Relaxed structures from a DFT study of the reaction O-H* + O-Zr(C5H5)(NMe2)2* → (O)2Zr(C5H5)(NMe2)* + HNMe2 (later ligand exchange; following O-H* + ZrCp(NMe2)3 → O-Zr(C5H5)(NMe2)2* + HNMe2; the grafted Zr is bonded to one O of the surface) on amorphous SiO2 with 4.1 OH per nm²

They can include metastable forms and reference structures, such as a clean host or a free molecule. Learned potentials proposed many of the starting structures, and made any amorphous part.

A slab (C9H28N2O60Si29Zr), relaxed in r2SCAN+rVV10 with the first 34 atoms held:
129
Lattice="12.0481 0 0 -0.1842 12.0409 0 0 0 27.5" pbc="T T F"
H 6.495 8.504 6
H 1.397 2.37 6.221
H 5.891 4.253 6.189
H 11.44 11.547 6.235
O 0.269 11.591 6.618
O 0.771 2.226 6.933
O 8.161 3.645 7.092
H 10.633 4.226 7.212
Si 6.606 3.958 7.436
Si 6.571 8.685 7.449
Si 0.771 0.764 7.654
O 7.192 10.182 7.743
H 2.94 4.14 7.884
Si 9.444 3.98 8.027
O 5.941 2.668 8.148
O 7.549 7.546 8.092
O 5.076 8.57 8.086
O 2.237 0.405 8.21
O 6.488 5.182 8.481
O 9.145 0.083 8.704
O 11.695 0.874 8.784
O 9.067 5.368 8.81
O 3.884 10.753 8.875
O 9.703 2.679 8.951
Si 7.654 6.183 8.968
Si 7.948 10.878 9
Si 3.326 0.06 9.347
Si 10.2 1.178 9.301
Si 4.285 9.267 9.312
O 8.806 9.659 9.647
O 2.968 8.441 9.835
O 6.863 11.426 10.101
O 5.329 9.28 10.562
O 2.308 11.819 10.685
Si 3.025 4.285 9.325
O 3.042 5.882 9.441
O 4.473 1.16 9.659
Si 5.367 2.509 9.664
O 4.392 3.741 9.994
O 1.818 3.566 10.134
O 7.335 6.411 10.543
Si 2.861 7.011 10.548
O 6.541 2.613 10.789
O 10.349 1.095 10.903
O 1.402 6.777 11.212
Si 9.174 9.49 11.222
O 11.753 3.256 11.544
O 10.646 10.041 11.507
O 4.132 7.023 11.57
O 9.056 3.193 11.726
Si 1.319 3.293 11.656
O 9.015 7.968 11.705
Si 7.086 11.504 11.71
Si 10.458 2.369 11.909
Si 4.974 8.385 11.91
Si 7.631 2.445 11.976
Si 7.689 7.075 11.968
Si 1.983 0.27 12.133
O 7.968 0.867 12.05
O 8.118 10.34 12.105
O 1.976 1.905 12.222
O 0.29 11.824 12.356
O 6.41 7.946 12.506
O 1.733 4.573 12.593
Si 1.155 6.101 12.665
O 5.821 11.397 12.723
Si 11.377 10.624 12.822
O 4.013 9.229 12.894
O 8.043 6.052 13.17
O 11.674 6.097 13.207
O 2.701 11.552 13.249
O 10.675 1.878 13.421
O 0.184 9.371 13.383
O 7.157 2.823 13.477
O 1.895 7.166 13.665
O 10.309 11.278 13.867
Si 3.329 10.233 13.965
H 3.726 3.044 14.185
Si 1.075 8.422 14.344
Si 5.873 11.402 14.376
Si 10.305 0.739 14.511
Si 8.374 6.495 14.703
Si 7.395 1.943 14.844
Si 11.444 6.208 14.839
H 7.58 8.688 14.815
H 7.972 10.759 14.795
O 6.182 0.866 14.931
O 8.736 1.003 14.87
O 2.249 9.417 14.878
O 7.069 10.438 14.91
O 4.504 10.761 14.934
H 3.389 4.573 14.995
O 8.316 8.076 14.97
O 9.869 6.064 15.128
C 3.613 3.515 15.17
H 2.981 0.939 15.253
O 0.018 7.667 15.332
O 0.18 5.024 15.561
O 7.309 5.658 15.64
H 4.584 3.448 15.685
O 11.268 0.773 15.783
N 2.557 2.879 15.934
H 7.322 3.899 15.9
O 7.374 2.944 16.098
C 2.842 1.482 16.194
H 11.469 1.575 16.343
H 7.129 6.066 16.491
H 2.013 1.003 16.72
H 3.763 1.351 16.782
H 10.133 3.877 16.916
Zr 1.172 3.984 16.929
H 2.794 6.715 16.918
H 9.641 2.339 17.626
N 11.728 2.705 17.646
C 10.346 3.174 17.723
C 2.421 6.055 17.69
H 4.093 4.608 17.976
H 0.393 6.881 18.087
C 3.106 4.952 18.248
C 1.151 6.146 18.315
H 11.418 0.848 18.605
H 1.019 1.465 18.71
C 12.014 1.762 18.718
H 10.141 3.671 18.682
C 2.252 4.35 19.202
C 1.049 5.096 19.249
H 11.791 2.193 19.704
H 2.482 3.477 19.795
H 0.197 4.884 19.878

A slab (C9H28N2O60Si29Zr), relaxed in r2SCAN+rVV10 with the first 34 atoms held:
129
Lattice="12.0481 0 0 -0.1842 12.0409 0 0 0 27.5" pbc="T T F"
H 6.495 8.504 6
H 1.397 2.37 6.221
H 5.891 4.253 6.189
H 11.44 11.547 6.235
O 0.269 11.591 6.618
O 0.771 2.226 6.933
O 8.161 3.645 7.092
H 10.633 4.226 7.212
Si 6.606 3.958 7.436
Si 6.571 8.685 7.449
Si 0.771 0.764 7.654
O 7.192 10.182 7.743
H 2.94 4.14 7.884
Si 9.444 3.98 8.027
O 5.941 2.668 8.148
O 7.549 7.546 8.092
O 5.076 8.57 8.086
O 2.237 0.405 8.21
O 6.488 5.182 8.481
O 9.145 0.083 8.704
O 11.695 0.874 8.784
O 9.067 5.368 8.81
O 3.884 10.753 8.875
O 9.703 2.679 8.951
Si 7.654 6.183 8.968
Si 7.948 10.878 9
Si 3.326 0.06 9.347
Si 10.2 1.178 9.301
Si 4.285 9.267 9.312
O 8.806 9.659 9.647
O 2.968 8.441 9.835
O 6.863 11.426 10.101
O 5.329 9.28 10.562
O 2.308 11.819 10.685
Si 3.029 4.29 9.323
O 3.053 5.887 9.439
O 4.473 1.16 9.66
Si 5.367 2.509 9.663
O 4.391 3.74 9.994
O 1.816 3.576 10.128
O 7.337 6.411 10.544
Si 2.863 7.011 10.55
O 6.544 2.615 10.782
O 10.355 1.1 10.903
O 1.405 6.76 11.213
Si 9.173 9.493 11.224
O 11.753 3.268 11.541
O 10.643 10.047 11.513
Si 1.32 3.298 11.647
O 4.13 7.029 11.576
O 9.057 3.199 11.721
O 9.016 7.971 11.704
Si 7.086 11.509 11.711
Si 10.46 2.377 11.905
Si 4.974 8.39 11.914
O 7.972 0.872 12.044
Si 7.633 2.449 11.969
Si 7.691 7.077 11.969
Si 1.983 0.269 12.133
O 8.115 10.342 12.106
O 1.967 1.905 12.209
O 0.293 11.819 12.363
O 6.411 7.947 12.507
O 1.749 4.563 12.599
Si 1.171 6.093 12.673
O 5.822 11.407 12.725
Si 11.373 10.626 12.831
O 4.018 9.242 12.895
O 8.053 6.059 13.172
O 11.696 6.065 13.234
O 2.703 11.567 13.257
O 10.68 1.888 13.417
O 0.168 9.367 13.397
O 7.152 2.83 13.467
O 1.903 7.176 13.656
O 10.312 11.29 13.875
Si 3.33 10.244 13.967
Si 1.077 8.421 14.345
Si 5.871 11.414 14.378
Si 10.301 0.754 14.513
H 3.011 2.613 14.659
Si 8.388 6.505 14.704
Si 7.39 1.955 14.835
H 7.593 8.696 14.81
H 7.969 10.776 14.803
O 6.176 0.88 14.931
O 8.727 1.013 14.855
Si 11.461 6.189 14.865
O 2.247 9.425 14.874
O 7.068 10.451 14.915
O 4.503 10.774 14.939
O 8.331 8.087 14.967
H 1.291 2.645 15.053
O 9.88 6.07 15.137
O 0.04 7.653 15.343
C 2.277 2.32 15.42
H 2.243 1.224 15.473
O 0.175 5.006 15.614
O 7.321 5.672 15.643
O 11.251 0.814 15.789
H 7.326 3.915 15.89
O 7.372 2.959 16.085
H 11.391 1.609 16.395
H 4.686 2.902 16.491
H 7.136 6.083 16.491
N 2.586 2.909 16.718
H 4.011 1.442 17.206
C 3.905 2.534 17.168
H 10.047 3.97 17.185
Zr 1.009 4.085 17.186
H 1.972 7.111 17.382
H 9.505 2.364 17.656
N 11.605 2.648 17.716
C 10.242 3.146 17.878
C 1.783 6.322 18.094
H 4.099 2.928 18.166
H 3.756 5.31 18.264
H 11.193 0.744 18.538
H 0.853 1.206 18.519
H 11.663 6.574 18.525
C 2.719 5.372 18.558
C 11.888 1.583 18.669
C 0.535 6.035 18.696
H 10.05 3.499 18.902
C 2.054 4.498 19.452
C 0.704 4.91 19.539
H 11.796 1.932 19.708
H 2.492 3.653 19.962
H -0.064 4.443 20.137

A slab (C9H28N2O60Si29Zr), relaxed in r2SCAN+rVV10 with the first 34 atoms held:
129
Lattice="12.0481 0 0 -0.1842 12.0409 0 0 0 27.5" pbc="T T F"
H 6.495 8.504 6
H 1.397 2.37 6.221
H 5.891 4.253 6.189
H 11.44 11.547 6.235
O 0.269 11.591 6.618
O 0.771 2.226 6.933
O 8.161 3.645 7.092
H 10.633 4.226 7.212
Si 6.606 3.958 7.436
Si 6.571 8.685 7.449
Si 0.771 0.764 7.654
O 7.192 10.182 7.743
H 2.94 4.14 7.884
Si 9.444 3.98 8.027
O 5.941 2.668 8.148
O 7.549 7.546 8.092
O 5.076 8.57 8.086
O 2.237 0.405 8.21
O 6.488 5.182 8.481
O 9.145 0.083 8.704
O 11.695 0.874 8.784
O 9.067 5.368 8.81
O 3.884 10.753 8.875
O 9.703 2.679 8.951
Si 7.654 6.183 8.968
Si 7.948 10.878 9
Si 3.326 0.06 9.347
Si 10.2 1.178 9.301
Si 4.285 9.267 9.312
O 8.806 9.659 9.647
O 2.968 8.441 9.835
O 6.863 11.426 10.101
O 5.329 9.28 10.562
O 2.308 11.819 10.685
Si 3.015 4.287 9.328
O 3.014 5.884 9.45
O 4.472 1.164 9.661
Si 5.366 2.514 9.669
O 4.386 3.747 9.99
O 1.81 3.569 10.145
O 7.345 6.418 10.546
Si 2.852 7.015 10.558
O 6.524 2.628 10.815
O 10.338 1.085 10.903
O 1.4 6.794 11.243
Si 9.189 9.489 11.217
O 10.672 10.023 11.482
O 11.741 3.242 11.55
O 4.134 7.018 11.567
O 9.048 3.185 11.737
Si 1.307 3.295 11.664
O 9.013 7.977 11.732
Si 7.092 11.494 11.708
Si 10.447 2.354 11.914
Si 4.962 8.389 11.905
Si 7.621 2.444 11.999
Si 7.676 7.089 11.975
Si 1.997 0.277 12.135
O 7.947 0.866 12.052
O 8.153 10.358 12.1
O 1.98 1.913 12.228
O 0.305 11.826 12.345
O 6.404 7.977 12.491
O 1.694 4.575 12.611
Si 1.138 6.11 12.692
O 5.826 11.345 12.712
Si 11.417 10.601 12.792
O 3.976 9.226 12.867
O 7.989 6.085 13.199
O 11.654 6.146 13.229
O 0.245 9.351 13.322
O 2.718 11.569 13.258
O 10.666 1.847 13.421
O 7.191 2.797 13.524
O 1.906 7.143 13.704
O 10.361 11.227 13.864
Si 3.335 10.235 13.958
H 3.72 3.296 14.183
Si 1.102 8.43 14.343
Si 5.894 11.352 14.362
Si 10.327 0.687 14.498
O 8.744 0.889 14.838
Si 11.364 6.318 14.849
Si 8.209 6.462 14.774
O 6.187 0.814 14.913
Si 7.421 1.865 14.861
H 7.439 8.714 14.921
O 2.259 9.433 14.885
O 7.134 10.428 14.879
O 4.533 10.708 14.926
H 7.988 10.88 14.879
H 2.977 1.153 15.12
H 3.364 4.786 15.057
O 9.784 6.389 15.096
C 3.579 3.721 15.186
O 0.025 7.735 15.343
O 7.525 7.813 15.275
O -0.026 5.088 15.62
H 4.538 3.62 15.722
O 7.467 5.338 15.718
O 11.278 0.751 15.777
N 2.503 3.052 15.888
H 7.489 3.743 16.028
C 2.793 1.643 16.083
O 7.432 2.773 16.173
H 6.702 5.709 16.165
H 11.459 1.562 16.33
H 1.95 1.126 16.548
H 3.692 1.488 16.699
Zr 1.068 4.059 16.928
H 10.062 3.839 17.01
H 2.683 6.794 16.952
N 11.712 2.689 17.646
H 9.637 2.253 17.655
C 2.302 6.127 17.713
C 10.317 3.105 17.776
H 3.981 4.691 18.024
H 0.263 6.937 18.084
C 2.986 5.025 18.277
C 1.023 6.207 18.32
H 11.49 0.801 18.57
H 1.075 1.465 18.631
C 0.016 1.73 18.684
H 10.118 3.549 18.762
C 2.123 4.414 19.216
C 0.914 5.154 19.25
H 11.863 2.132 19.687
H 2.35 3.541 19.811
H 0.054 4.934 19.866

A slab (C9H28N2O60Si29Zr), relaxed in r2SCAN+rVV10 with the first 34 atoms held:
129
Lattice="12.0481 0 0 -0.1842 12.0409 0 0 0 27.5" pbc="T T F"
H 6.495 8.504 6
H 1.397 2.37 6.221
H 5.891 4.253 6.189
H 11.44 11.547 6.236
O 0.269 11.59 6.618
O 0.771 2.226 6.933
O 8.161 3.645 7.092
H 10.634 4.226 7.212
Si 6.606 3.958 7.436
Si 6.571 8.685 7.449
Si 0.771 0.764 7.654
O 7.192 10.182 7.744
H 2.94 4.14 7.884
Si 9.444 3.98 8.027
O 5.941 2.668 8.148
O 7.549 7.546 8.092
O 5.076 8.57 8.086
O 2.237 0.405 8.21
O 6.488 5.182 8.481
O 9.145 0.083 8.704
O 11.695 0.874 8.784
O 9.067 5.368 8.81
O 3.884 10.753 8.875
O 9.703 2.679 8.951
Si 7.654 6.183 8.968
Si 7.948 10.878 9
Si 3.326 0.06 9.346
Si 10.2 1.178 9.301
Si 4.285 9.267 9.312
O 8.806 9.659 9.647
O 2.968 8.441 9.835
O 6.863 11.426 10.101
O 5.329 9.28 10.562
O 2.308 11.819 10.685
Si 3.015 4.29 9.328
O 3.009 5.886 9.461
O 4.471 1.163 9.66
Si 5.366 2.513 9.669
O 4.384 3.745 9.99
O 1.804 3.575 10.138
O 7.317 6.419 10.535
Si 2.849 7.019 10.568
O 6.529 2.617 10.808
O 10.346 1.094 10.903
Si 9.196 9.471 11.215
O 1.4 6.793 11.264
O 11.726 3.274 11.544
O 10.681 9.993 11.501
O 4.131 7.027 11.575
Si 1.293 3.305 11.653
O 8.999 7.957 11.713
Si 7.105 11.488 11.705
O 9.038 3.179 11.775
Si 10.448 2.361 11.918
Si 4.96 8.398 11.909
O 7.96 0.859 12.049
Si 7.607 2.433 12.011
Si 7.655 7.079 11.964
Si 2.004 0.278 12.141
O 8.173 10.355 12.102
O 1.944 1.914 12.218
O 0.329 11.782 12.373
O 6.403 7.987 12.496
O 1.702 4.575 12.613
Si 1.174 6.12 12.728
O 5.861 11.318 12.726
O 3.968 9.256 12.849
Si 11.413 10.579 12.818
O 7.948 6.041 13.162
O 11.716 6.129 13.334
O 2.76 11.622 13.271
O 10.72 1.836 13.41
O 0.216 9.321 13.375
O 7.118 2.765 13.518
O 1.963 7.173 13.698
O 10.339 11.233 13.863
Si 3.367 10.273 13.955
Si 1.166 8.448 14.36
Si 5.954 11.271 14.377
Si 10.317 0.7 14.497
H 8.016 10.4 14.509
H 2.432 3.292 14.634
Si 8.284 6.423 14.717
O 9.738 7.156 14.745
O 8.765 1.002 14.85
O 6.236 0.723 14.95
Si 7.375 1.865 14.874
Si 11.228 6.544 14.853
O 2.284 9.486 14.881
O 7.13 10.253 14.863
O 4.569 10.678 14.939
H 0.798 2.993 15.214
H 7.029 8.253 15.157
O 7.15 7.325 15.406
O 0.166 7.735 15.423
C 1.861 2.955 15.503
O 8.444 5.053 15.593
H 2.096 1.899 15.694
O 11.274 0.763 15.775
H 9.381 4.874 15.792
O 11.253 5.262 15.824
H 7.549 3.704 16.057
H 4.094 4.3 16.079
O 7.231 2.786 16.175
H 11.321 1.552 16.384
N 2.137 3.792 16.669
C 3.556 3.868 16.933
H 3.981 2.872 17.108
Zr 0.333 4.411 17.325
N 11.467 2.575 17.796
H 9.583 3.541 17.753
H 3.754 4.485 17.808
H 9.496 1.792 17.886
H 0.075 7.524 17.895
H 1.148 1.451 18.205
C 10.071 2.671 18.207
H 2.54 6.535 18.195
H 11.683 0.551 18.381
C 0.112 1.526 18.538
C 0.34 6.66 18.484
C 1.641 6.133 18.637
C 11.493 5.823 19.192
H 9.967 2.761 19.297
H 10.421 5.949 19.251
C 1.553 4.977 19.454
H 0.109 1.729 19.619
H 2.374 4.341 19.748
C 0.198 4.79 19.802
H 11.85 3.993 20.413

A slab (C7H21NO60Si29Zr), relaxed in r2SCAN+rVV10 with the first 34 atoms held:
119
Lattice="12.0481 0 0 -0.1842 12.0409 0 0 0 27.5" pbc="T T F"
H 6.495 8.504 6
H 1.397 2.37 6.221
H 5.891 4.253 6.189
H 11.44 11.547 6.236
O 0.269 11.59 6.618
O 0.771 2.226 6.933
O 8.161 3.645 7.092
H 10.634 4.226 7.212
Si 6.606 3.958 7.436
Si 6.571 8.685 7.449
Si 0.771 0.764 7.654
O 7.192 10.182 7.744
H 2.94 4.14 7.884
Si 9.444 3.98 8.027
O 5.941 2.668 8.148
O 7.549 7.546 8.092
O 5.076 8.57 8.086
O 2.237 0.405 8.21
O 6.488 5.182 8.481
O 9.145 0.083 8.704
O 11.695 0.874 8.784
O 9.067 5.368 8.81
O 3.884 10.753 8.875
O 9.703 2.679 8.951
Si 7.654 6.183 8.968
Si 7.948 10.878 9
Si 3.326 0.06 9.346
Si 10.2 1.178 9.301
Si 4.285 9.267 9.312
O 8.806 9.659 9.647
O 2.968 8.441 9.835
O 6.863 11.426 10.101
O 5.329 9.28 10.562
O 2.308 11.819 10.685
Si 3.027 4.295 9.319
O 3.055 5.892 9.415
O 4.467 1.164 9.656
Si 5.361 2.512 9.665
O 4.387 3.747 9.989
O 1.818 3.589 10.137
O 7.326 6.413 10.539
Si 2.864 7.005 10.537
O 6.51 2.612 10.809
O 10.335 1.102 10.9
O 1.4 6.741 11.184
Si 9.171 9.487 11.236
O 11.717 3.293 11.482
Si 1.284 3.301 11.639
O 4.131 7.015 11.561
O 10.624 10.043 11.618
O 9.003 3.211 11.709
O 8.988 7.967 11.72
Si 7.08 11.501 11.708
Si 10.419 2.411 11.857
Si 4.955 8.389 11.904
Si 7.593 2.445 12.003
Si 7.654 7.076 11.972
Si 1.991 0.262 12.141
O 7.944 0.87 12.054
O 8.131 10.358 12.113
O 1.915 1.902 12.214
O 0.322 11.763 12.39
O 6.394 7.978 12.494
O 1.68 4.559 12.62
Si 1.15 6.112 12.657
O 5.822 11.335 12.713
O 3.957 9.24 12.842
Si 11.381 10.619 12.927
O 7.947 6.049 13.181
O 11.678 6.143 13.213
O 2.731 11.592 13.278
O 10.656 1.936 13.363
O 7.125 2.798 13.512
O 0.111 9.33 13.525
O 1.931 7.184 13.609
Si 3.339 10.236 13.957
O 10.422 11.373 14.028
Si 1.124 8.388 14.384
Si 5.909 11.297 14.365
Si 10.303 0.876 14.533
H 8.008 10.571 14.647
Si 8.261 6.445 14.742
O 8.72 1.016 14.848
Si 11.233 6.394 14.781
O 9.765 7.058 14.795
O 6.181 0.757 14.913
Si 7.332 1.89 14.872
O 2.264 9.427 14.877
O 7.106 10.313 14.869
O 4.541 10.669 14.931
H 7.091 8.371 15.095
H 2.427 2.026 15.181
H 2.358 4.701 15.37
O 7.181 7.446 15.372
O 0.2 7.533 15.421
O 11.24 4.979 15.546
O 8.271 5.102 15.669
O 11.185 1.39 15.771
H 9.159 4.838 15.954
C 2.153 2.595 16.058
H 7.419 3.728 16.081
O 7.177 2.786 16.183
C 2.113 4.003 16.157
Zr 11.729 3.215 16.447
C 1.749 2.058 17.303
H 1.656 1.008 17.537
C 1.689 4.341 17.463
H 1.546 5.343 17.841
N 10.313 3.406 17.889
H 9.797 1.37 17.969
H 10.62 5.476 18.132
C 1.466 3.137 18.177
C 9.636 2.289 18.531
H 8.557 2.474 18.572
C 10.114 4.642 18.624
H 9.046 4.886 18.687
H 1.145 3.056 19.204
H 9.999 2.142 19.558
H 10.499 4.567 19.651

A slab (C7H21NO60Si29Zr), relaxed in r2SCAN+rVV10 with the first 34 atoms held:
119
Lattice="12.0481 0 0 -0.1842 12.0409 0 0 0 27.5" pbc="T T F"
H 6.495 8.504 6
H 1.397 2.37 6.221
H 5.891 4.253 6.189
H 11.44 11.547 6.236
O 0.269 11.59 6.618
O 0.771 2.226 6.933
O 8.161 3.645 7.092
H 10.634 4.226 7.212
Si 6.606 3.958 7.436
Si 6.571 8.685 7.449
Si 0.771 0.764 7.654
O 7.192 10.182 7.744
H 2.94 4.14 7.884
Si 9.444 3.98 8.027
O 5.941 2.668 8.148
O 7.549 7.546 8.092
O 5.076 8.57 8.086
O 2.237 0.405 8.21
O 6.488 5.182 8.481
O 9.145 0.083 8.704
O 11.695 0.874 8.784
O 9.067 5.368 8.81
O 3.884 10.753 8.875
O 9.703 2.679 8.951
Si 7.654 6.183 8.968
Si 7.948 10.878 9
Si 3.326 0.06 9.346
Si 10.2 1.178 9.301
Si 4.285 9.267 9.312
O 8.806 9.659 9.647
O 2.968 8.441 9.835
O 6.863 11.426 10.101
O 5.329 9.28 10.562
O 2.308 11.819 10.685
Si 3.023 4.289 9.317
O 3.032 5.886 9.427
O 4.467 1.164 9.657
Si 5.359 2.514 9.663
O 4.385 3.748 9.99
O 1.812 3.557 10.109
O 7.325 6.413 10.538
Si 2.85 7.008 10.542
O 6.514 2.616 10.801
O 10.337 1.101 10.9
O 1.384 6.756 11.191
Si 9.169 9.493 11.241
O 11.721 3.293 11.482
Si 1.289 3.293 11.618
O 4.123 7.015 11.56
O 10.614 10.052 11.648
O 9.009 3.208 11.716
O 8.988 7.97 11.717
Si 7.076 11.503 11.708
Si 10.426 2.407 11.863
Si 4.952 8.386 11.903
Si 7.594 2.446 11.996
Si 7.655 7.079 11.968
Si 1.992 0.255 12.144
O 7.942 0.87 12.052
O 8.119 10.355 12.115
O 1.913 1.896 12.205
O 0.329 11.747 12.407
O 6.391 7.972 12.493
O 1.715 4.559 12.573
Si 1.161 6.101 12.661
O 5.818 11.344 12.716
O 3.962 9.237 12.847
Si 11.376 10.62 12.961
O 7.957 6.054 13.177
O 11.706 6.069 13.26
O 2.739 11.588 13.277
O 10.67 1.928 13.364
O 7.11 2.801 13.5
O 1.931 7.187 13.604
O 0.086 9.319 13.564
Si 3.337 10.23 13.96
O 10.436 11.392 14.067
Si 1.119 8.374 14.398
Si 5.904 11.302 14.367
Si 10.309 0.901 14.561
H 1.099 2.846 14.7
Si 8.286 6.451 14.732
H 8.008 10.593 14.66
O 8.715 1.035 14.842
Si 11.261 6.339 14.826
O 9.8 7.03 14.797
O 6.175 0.763 14.92
Si 7.324 1.896 14.859
H 2.656 3.63 14.913
O 2.262 9.421 14.878
O 7.106 10.324 14.873
O 4.539 10.668 14.934
H 7.112 8.375 15.097
H 2.473 1.879 15.222
C 2 2.863 15.339
O 0.223 7.495 15.442
O 7.216 7.452 15.376
O 11.232 4.933 15.615
O 8.305 5.1 15.657
O 11.151 1.439 15.809
H 9.224 4.853 15.851
H 7.423 3.752 16.034
O 7.168 2.814 16.162
N 1.66 3.146 16.725
Zr 11.705 3.206 16.666
H 3.524 3.975 17.225
H 3.363 2.252 17.582
C 2.823 3.207 17.576
H 8.832 3.123 17.949
C 9.839 3.236 18.33
H 10.164 5.441 18.303
C 10.54 4.452 18.521
H 2.537 3.451 18.597
H 10.463 1.125 18.655
C 10.695 2.177 18.717
C 11.833 4.145 18.996
C 11.927 2.733 19.12
H 0.566 4.857 19.212
H 0.743 2.18 19.452

A slab (C7H21NO60Si29Zr), relaxed in r2SCAN+rVV10 with the first 34 atoms held:
119
Lattice="12.0481 0 0 -0.1842 12.0409 0 0 0 27.5" pbc="T T F"
H 6.495 8.504 6
H 1.397 2.37 6.221
H 5.891 4.253 6.189
H 11.44 11.547 6.236
O 0.269 11.59 6.618
O 0.771 2.226 6.933
O 8.161 3.645 7.092
H 10.634 4.226 7.212
Si 6.606 3.958 7.436
Si 6.571 8.685 7.449
Si 0.771 0.764 7.654
O 7.192 10.182 7.744
H 2.94 4.14 7.884
Si 9.444 3.98 8.027
O 5.941 2.668 8.148
O 7.549 7.546 8.092
O 5.076 8.57 8.086
O 2.237 0.405 8.21
O 6.488 5.182 8.481
O 9.145 0.083 8.704
O 11.695 0.874 8.784
O 9.067 5.368 8.81
O 3.884 10.753 8.875
O 9.703 2.679 8.951
Si 7.654 6.183 8.968
Si 7.948 10.878 9
Si 3.326 0.06 9.346
Si 10.2 1.178 9.301
Si 4.285 9.267 9.312
O 8.806 9.659 9.647
O 2.968 8.441 9.835
O 6.863 11.426 10.101
O 5.329 9.28 10.562
O 2.308 11.819 10.685
Si 3.026 4.293 9.317
O 3.038 5.89 9.426
O 4.466 1.165 9.657
Si 5.36 2.513 9.664
O 4.387 3.749 9.989
O 1.814 3.57 10.114
O 7.324 6.414 10.538
Si 2.853 7.008 10.543
O 6.513 2.613 10.805
O 10.337 1.102 10.9
O 1.389 6.748 11.197
Si 9.169 9.493 11.24
O 11.716 3.299 11.47
Si 1.282 3.297 11.618
O 4.124 7.017 11.563
O 10.614 10.051 11.647
O 9.007 3.209 11.712
O 8.989 7.969 11.714
Si 7.076 11.503 11.709
Si 10.424 2.411 11.858
Si 4.953 8.388 11.904
Si 7.594 2.446 12
Si 7.654 7.079 11.968
Si 1.99 0.255 12.142
O 7.942 0.87 12.056
O 8.12 10.355 12.114
O 1.907 1.897 12.2
O 0.328 11.747 12.401
O 6.392 7.975 12.492
O 1.705 4.552 12.591
Si 1.159 6.099 12.668
O 5.818 11.342 12.715
O 3.96 9.241 12.845
Si 11.375 10.622 12.959
O 7.956 6.056 13.176
O 11.705 6.076 13.266
O 2.736 11.594 13.279
O 10.679 1.938 13.359
O 7.118 2.804 13.505
O 1.933 7.185 13.611
O 0.088 9.322 13.561
Si 3.34 10.235 13.959
O 10.44 11.399 14.065
H 2.287 2.764 14.417
Si 1.119 8.379 14.398
Si 5.909 11.305 14.367
Si 10.326 0.912 14.56
Si 8.281 6.456 14.731
H 8.013 10.609 14.689
Si 11.251 6.352 14.83
O 9.794 7.045 14.792
O 6.192 0.763 14.918
O 8.735 1.051 14.854
Si 7.335 1.903 14.867
O 2.263 9.426 14.877
O 7.11 10.325 14.872
O 4.542 10.674 14.932
H 7.116 8.385 15.091
O 0.225 7.501 15.444
O 7.208 7.461 15.366
C 2.207 2.971 15.472
O 11.213 4.95 15.631
H 2.24 5.201 15.55
O 8.303 5.107 15.653
O 11.188 1.45 15.796
H 9.221 4.874 15.874
H 7.415 3.754 16.058
C 2.182 4.256 16.07
O 7.176 2.812 16.172
H 2.101 0.936 16.367
C 2.125 2.007 16.503
Zr 11.97 3.211 16.478
H 9.558 3.014 17.076
C 2.066 4.085 17.466
C 2.03 2.691 17.733
C 9.797 3.249 18.126
H 2.005 4.878 18.196
N 11.23 3.373 18.338
H 9.256 4.17 18.379
H 1.94 2.23 18.704
H 9.367 2.415 18.695
C 11.565 3.598 19.72
H 0.591 3.722 19.842
H 11.075 4.504 20.101
H 11.239 2.76 20.351
